Relaxed surfaces of MgGeIr2 (Fm-3m)

Miller indices refer to the conventional cell with roughly a = 6.1 Å. A slab's termination, or an adsorbate's site, needn't be the most stable one. Unless it was free, the lattice is the bulk crystal's, which may come from another functional.

A (110) slab (7 Ge, 14 Ir and 7 Mg atoms), relaxed in r2SCAN:
28
Lattice="4.3034 0 0 0 6.0859 0 0 0 27.2302" pbc="T T F"
Mg 0 0 6.728
Ge 0 3.043 7.103
Ir 2.152 1.628 7.32
Ir 2.152 4.458 7.32
Ge 2.152 0 9.19
Ir 0 1.494 9.364
Mg 2.152 3.043 9.403
Ir 0 4.592 9.364
Ge 0 3.043 11.417
Mg 0 0 11.471
Ir 2.152 1.504 11.508
Ir 2.152 4.582 11.508
Ge 2.152 0 13.615
Ir 0 1.529 13.615
Mg 2.152 3.043 13.615
Ir 0 4.557 13.615
Ir 2.152 1.504 15.723
Ir 2.152 4.582 15.723
Mg 0 0 15.76
Ge 0 3.043 15.813
Mg 2.152 3.043 17.827
Ir 0 1.494 17.867
Ir 0 4.592 17.867
Ge 2.152 0 18.04
Ir 2.152 1.628 19.91
Ir 2.152 4.458 19.91
Ge 0 3.043 20.127
Mg 0 0 20.502

A (210) slab (16 Ge, 32 Ir and 16 Mg atoms), relaxed in r2SCAN:
64
Lattice="6.0859 0 0 0 13.6086 0 0 0 25.2069" pbc="T T F"
Mg 3.043 10.716 7.133
Ge 3.043 3.832 7.397
Mg 0 13.423 7.919
Mg 3.043 6.907 8.04
Ir 1.504 2.049 8.107
Ir 4.582 2.049 8.107
Ir 1.323 8.927 8.067
Ir 4.763 8.927 8.067
Ge 3.043 0.08 8.527
Ge 0 6.793 8.459
Ir 1.516 4.887 9.151
Ir 4.57 4.887 9.151
Ir 1.557 11.687 9.185
Ir 4.529 11.687 9.185
Ge 3.043 9.584 9.811
Ge 0 2.836 9.892
Mg 3.043 2.785 10.009
Mg 0 9.688 10.023
Ir 1.499 0.695 10.598
Ir 4.587 0.695 10.598
Ir 1.544 7.509 10.553
Ir 4.542 7.509 10.553
Ge 3.043 5.471 11.132
Ge 0 12.278 11.144
Mg 0 5.473 11.218
Mg 3.043 12.265 11.215
Ir 1.497 3.416 11.978
Ir 4.589 3.416 11.978
Ir 1.553 10.222 11.978
Ir 4.533 10.222 11.978
Ge 3.043 1.347 12.615
Mg 0 1.365 12.624
Ge 0 8.179 12.592
Mg 3.043 8.161 12.583
Ir 1.546 6.11 13.229
Ir 4.54 6.11 13.229
Ir 1.49 12.913 13.229
Ir 4.595 12.913 13.229
Mg 3.043 4.053 13.989
Mg 0 10.869 13.992
Ge 0 4.055 14.075
Ge 3.043 10.857 14.063
Ir 1.544 8.831 14.609
Ir 4.542 8.831 14.609
Ir 1.499 2.017 14.654
Ir 4.587 2.017 14.654
Mg 0 6.741 15.198
Mg 3.043 13.446 15.184
Ge 3.043 6.69 15.314
Ge 0 13.55 15.396
Ir 1.486 11.448 16.022
Ir 4.6 11.448 16.022
Ir 1.527 4.639 16.056
Ir 4.559 4.639 16.056
Ge 3.043 2.733 16.748
Ge 0 9.446 16.68
Ir 1.72 0.599 17.14
Ir 4.366 0.599 17.14
Ir 1.539 7.477 17.1
Ir 4.547 7.477 17.1
Mg 0 2.619 17.167
Mg 3.043 9.712 17.288
Ge 0 5.694 17.81
Mg 0 12.418 18.074

A (531) slab (20 Ge, 40 Ir and 20 Mg atoms), relaxed in r2SCAN:
80
Lattice="7.4537 0 0 2.4846 14.6989 0 0 0 24.6071" pbc="T T F"
Ge 2.63 9.85 7.363
Mg 7.456 11.37 7.421
Mg 6.14 3.99 7.503
Ir 4.915 10.611 7.747
Ir 3.58 3.171 7.787
Ir 2.478 12.182 8.138
Mg 7.459 0.153 8.175
Ir 1.275 4.708 8.157
Ge 3.664 5.665 8.152
Ge 4.937 13.062 8.16
Mg 8.581 7.321 8.27
Ir 6.028 6.471 8.573
Ir 7.406 13.794 8.585
Ir 3.646 8.116 8.927
Ir 2.531 0.743 9.004
Ge 4.983 1.568 9.1
Ge 6.168 8.947 9.063
Ir 7.323 2.486 9.449
Ir 8.601 9.785 9.449
Mg 2.371 3.255 9.898
Mg 3.664 10.664 9.884
Ir 4.892 4.16 10.047
Ir 6.221 11.484 10.047
Ge 7.367 5.039 10.176
Ge 8.676 12.388 10.228
Ir 2.428 5.908 10.497
Ir 3.712 13.229 10.526
Mg 4.91 6.71 10.797
Mg 6.206 14.043 10.797
Ir 6.238 0.201 11.018
Ir 7.452 7.555 10.972
Ge 1.215 1.038 11.182
Ge 2.458 8.391 11.224
Ir 3.755 1.861 11.579
Ir 5.009 9.211 11.55
Mg 6.21 2.708 11.766
Mg 7.476 10.037 11.804
Ir 1.199 3.605 12.109
Ir 2.471 10.923 12.118
Ge 3.704 4.404 12.3
Ge 4.992 11.765 12.307
Ir 6.225 5.246 12.489
Ir 7.497 12.564 12.498
Mg 1.22 6.132 12.804
Mg 2.486 13.46 12.841
Ir 4.941 14.307 13.028
Ir 3.687 6.958 13.057
Ge 4.996 0.432 13.425
Ge 6.238 7.778 13.383
Ir 7.427 1.268 13.589
Ir 8.698 8.614 13.635
Mg 2.49 2.126 13.81
Mg 3.786 9.459 13.81
Ir 4.984 2.94 14.081
Ir 6.268 10.261 14.11
Ge 7.474 3.78 14.379
Ge 8.783 11.13 14.431
Ir 2.475 4.685 14.56
Ir 3.804 12.009 14.56
Mg 5.032 5.505 14.723
Mg 6.325 12.914 14.709
Ir 7.548 6.384 15.158
Ir 8.826 13.683 15.158
Ge 2.528 7.222 15.544
Ge 3.713 14.6 15.507
Ir 3.68 0.727 15.604
Ir 5.05 8.053 15.68
Ir 1.29 2.375 16.023
Ir 2.668 9.698 16.034
Mg 7.568 8.848 16.337
Mg 6.206 1.317 16.432
Ge 3.759 3.107 16.447
Ir 7.421 11.46 16.45
Ir 6.218 3.986 16.469
Ge 5.032 10.504 16.455
Ir 5.116 12.998 16.82
Ir 3.781 5.558 16.86
Mg 2.556 12.179 17.105
Mg 1.24 4.798 17.186
Ge 6.066 6.319 17.244

A (331) slab (16 Ge, 32 Ir and 16 Mg atoms), relaxed in r2SCAN:
64
Lattice="4.3034 0 0 0 18.7581 0 0 0 25.4897" pbc="T T F"
Mg 0 18.706 7.115
Ir 0 7.683 7.802
Ge 0 15.725 7.823
Ir 2.152 17.166 7.791
Ge 2.152 6.388 7.864
Mg 2.152 3.333 8.055
Mg 0 12.758 8.136
Ir 0 4.985 8.395
Ir 2.152 14.412 8.363
Ir 0 1.917 8.972
Ir 2.152 11.28 9.041
Ge 2.152 0.54 9.113
Ge 0 9.844 9.11
Ir 2.152 8.421 9.644
Ir 0 17.767 9.686
Mg 0 6.897 10.111
Mg 2.152 16.284 10.101
Ir 2.152 5.363 10.345
Ir 0 14.778 10.342
Ge 0 3.898 10.595
Ge 2.152 13.294 10.559
Ir 2.152 2.482 11.006
Ir 0 11.861 10.979
Mg 0 0.987 11.357
Mg 2.152 10.364 11.383
Ir 0 8.928 11.711
Ir 2.152 18.289 11.723
Ge 2.152 7.391 12.013
Ge 0 16.76 12.06
Ir 2.152 15.271 12.449
Ir 0 5.898 12.465
Mg 0 13.816 12.731
Mg 2.152 4.448 12.759
Ir 0 2.994 13.04
Ir 2.152 12.367 13.025
Ge 2.152 1.504 13.43
Ge 0 10.874 13.477
Ir 2.152 9.337 13.779
Ir 0 18.734 13.767
Mg 0 7.901 14.106
Mg 2.152 17.278 14.133
Ir 2.152 6.403 14.511
Ir 0 15.783 14.484
Ge 0 4.971 14.931
Ge 2.152 14.367 14.895
Ir 2.152 3.486 15.147
Ir 0 12.902 15.144
Mg 0 1.981 15.388
Mg 2.152 11.367 15.379
Ir 2.152 0.497 15.804
Ir 0 9.844 15.846
Ir 0 6.985 16.448
Ge 2.152 8.42 16.38
Ge 0 17.724 16.376
Ir 2.152 16.347 16.518
Ir 0 3.853 17.127
Ir 2.152 13.28 17.095
Mg 2.152 5.507 17.354
Mg 0 14.931 17.435
Ge 0 11.877 17.626
Ir 0 1.098 17.699
Ge 2.152 2.539 17.667
Ir 2.152 10.581 17.688
Mg 2.152 18.316 18.375

A (100) slab (10 Ge, 20 Ir and 10 Mg atoms), relaxed in r2SCAN:
40
Lattice="6.0859 0 0 0 6.0859 0 0 0 29.5348" pbc="T T F"
Mg 0 0 7.122
Ge 3.043 0 7.453
Ir 1.535 1.513 8.738
Ir 4.551 1.513 8.738
Ir 1.535 4.573 8.738
Ir 4.551 4.573 8.738
Ge 0 0 10.09
Ge 3.043 3.043 10.066
Mg 3.043 0 10.239
Mg 0 3.043 10.166
Ir 1.514 1.529 11.766
Ir 4.572 1.529 11.766
Ir 1.514 4.557 11.766
Ir 4.572 4.557 11.766
Mg 0 0 13.239
Ge 3.043 0 13.22
Ge 0 3.043 13.227
Mg 3.043 3.043 13.237
Ir 1.523 1.521 14.767
Ir 4.563 1.521 14.767
Ir 1.523 4.564 14.767
Ir 4.563 4.564 14.767
Ge 0 0 16.308
Mg 3.043 0 16.298
Mg 0 3.043 16.296
Ge 3.043 3.043 16.315
Ir 1.514 1.514 17.769
Ir 4.572 1.514 17.769
Ir 1.514 4.572 17.769
Ir 4.572 4.572 17.769
Mg 3.043 3.043 19.296
Mg 0 0 19.369
Ge 0 3.043 19.445
Ge 3.043 0 19.469
Ir 1.535 1.53 20.797
Ir 4.551 1.53 20.797
Ir 1.535 4.556 20.797
Ir 4.551 4.556 20.797
Ge 3.043 3.043 22.082
Mg 0 3.043 22.413
